Relaxed surfaces of Rb2LiGaF6 (Fm-3m)

Miller indices refer to the conventional cell with roughly a = 8.2 Å. A slab's termination, or an adsorbate's site, needn't be the most stable one. Unless it was free, the lattice is the bulk crystal's, which may come from another functional.

A (111) slab (36 F, 6 Ga, 6 Li and 12 Rb atoms), relaxed in r2SCAN:
60
Lattice="5.7678 0 0 0 9.9902 0 0 0 30.0283" pbc="T T F"
Li 0 3.355 8.721
Rb 0 6.851 8.982
Rb 2.884 1.537 9.074
F 1.519 4.172 9.109
F 4.249 4.172 9.109
F 2.884 6.474 9.131
F 0 1.664 9.25
F 1.321 9.306 9.273
F 4.447 9.306 9.273
Ga 2.884 4.998 10.218
Ga 0 0.038 10.348
F 2.884 3.441 11.297
F 1.509 5.764 11.327
F 4.259 5.764 11.327
Rb 2.884 8.306 11.38
F 1.352 0.835 11.456
F 4.416 0.835 11.456
F 0 8.437 11.46
Rb 0 3.363 11.607
Li 0 6.754 12.586
Li 2.884 1.56 12.686
Rb 2.884 5.001 13.787
F 1.36 2.548 13.92
F 4.408 2.548 13.92
F 0 4.89 13.914
F 1.538 7.55 13.899
F 4.23 7.55 13.899
F 2.884 9.894 13.913
Rb 0 9.987 13.867
Ga 0 3.33 15.014
Ga 2.884 8.325 15.014
F 0 1.77 16.114
F 1.36 4.112 16.108
F 4.408 4.112 16.108
F 2.884 6.756 16.115
F 1.538 9.101 16.129
F 4.23 9.101 16.129
Rb 2.884 1.659 16.242
Rb 0 6.664 16.161
Li 2.884 5.1 17.343
Li 0 9.897 17.442
Rb 0 3.297 18.421
F 1.352 5.825 18.572
F 4.416 5.825 18.572
F 0 8.214 18.568
Rb 2.884 8.345 18.649
F 1.509 0.897 18.701
F 4.259 0.897 18.701
F 2.884 3.219 18.731
Ga 0 6.622 19.68
Ga 2.884 1.662 19.81
F 0 4.996 20.778
F 1.321 7.345 20.755
F 4.447 7.345 20.755
F 2.884 0.186 20.898
F 1.519 2.488 20.919
F 4.249 2.488 20.919
Rb 2.884 5.123 20.954
Rb 0 9.799 21.047
Li 0 3.305 21.308

A (111) slab (18 F, 3 Ga, 3 Li and 6 Rb atoms), relaxed in r2SCAN with the first 10 atoms held:
30
Lattice="5.7678 0 0 -2.8839 4.9951 0 0 0 28.8509" pbc="T T F"
Li 2.884 1.665 12.659
Rb 0 0 13.837
F -1.353 2.549 13.91
F 1.353 2.549 13.91
F 0 4.892 13.91
Ga 0 3.33 15.014
F 0 1.768 16.119
F -1.353 4.111 16.119
F 1.353 4.111 16.119
Rb 2.884 1.665 16.191
Li 0 3.33 8.698
Rb 2.884 1.665 8.942
F 0 1.561 8.955
F -1.532 4.215 8.955
F 1.532 4.215 8.955
Ga 0 0 10.122
F 1.369 0.79 11.128
F 4.399 0.79 11.128
F 2.884 3.414 11.128
Rb 0 3.33 11.708
Li 0 0 17.917
F 1.533 0.885 18.584
F 4.235 0.885 18.584
F 2.884 3.225 18.584
Rb 0 3.33 18.741
Ga 2.884 1.665 19.792
F 2.884 0.117 20.8
F 1.544 2.439 20.8
F 4.224 2.439 20.8
Rb 0 0 21.306

A (110) slab (24 F, 4 Ga, 4 Li and 8 Rb atoms), relaxed in r2SCAN with the first 16 atoms held:
40
Lattice="5.7678 0 0 0 8.157 0 0 0 27.2574" pbc="T T F"
Li 2.884 0 12.187
Rb 0 2.039 12.187
F 2.884 2.165 12.187
Ga 2.884 4.078 12.187
F 2.884 5.992 12.187
Rb 0 6.118 12.187
F 1.531 4.078 13.54
F 4.237 4.078 13.54
F 1.353 0 13.718
F 4.415 0 13.718
Ga 0 0 15.071
F 0 1.913 15.071
Rb 2.884 2.039 15.071
Li 0 4.078 15.071
Rb 2.884 6.118 15.071
F 0 6.244 15.071
F 1.353 0 8.084
F 4.415 0 8.084
Rb 2.884 1.948 9.134
Rb 2.884 6.209 9.134
Ga 0 0 9.308
F 0 2.025 9.389
F 0 6.132 9.389
Li 0 4.078 9.79
F 1.344 0 10.709
F 4.424 0 10.709
F 1.56 4.078 10.799
F 4.208 4.078 10.799
F 1.324 0 16.458
F 4.444 0 16.458
F 1.54 4.078 16.548
F 4.228 4.078 16.548
Li 2.884 0 17.468
F 2.884 2.053 17.868
Ga 2.884 4.078 17.95
F 2.884 6.104 17.868
Rb 0 2.13 18.123
Rb 0 6.027 18.123
F 1.531 4.078 19.173
F 4.237 4.078 19.173
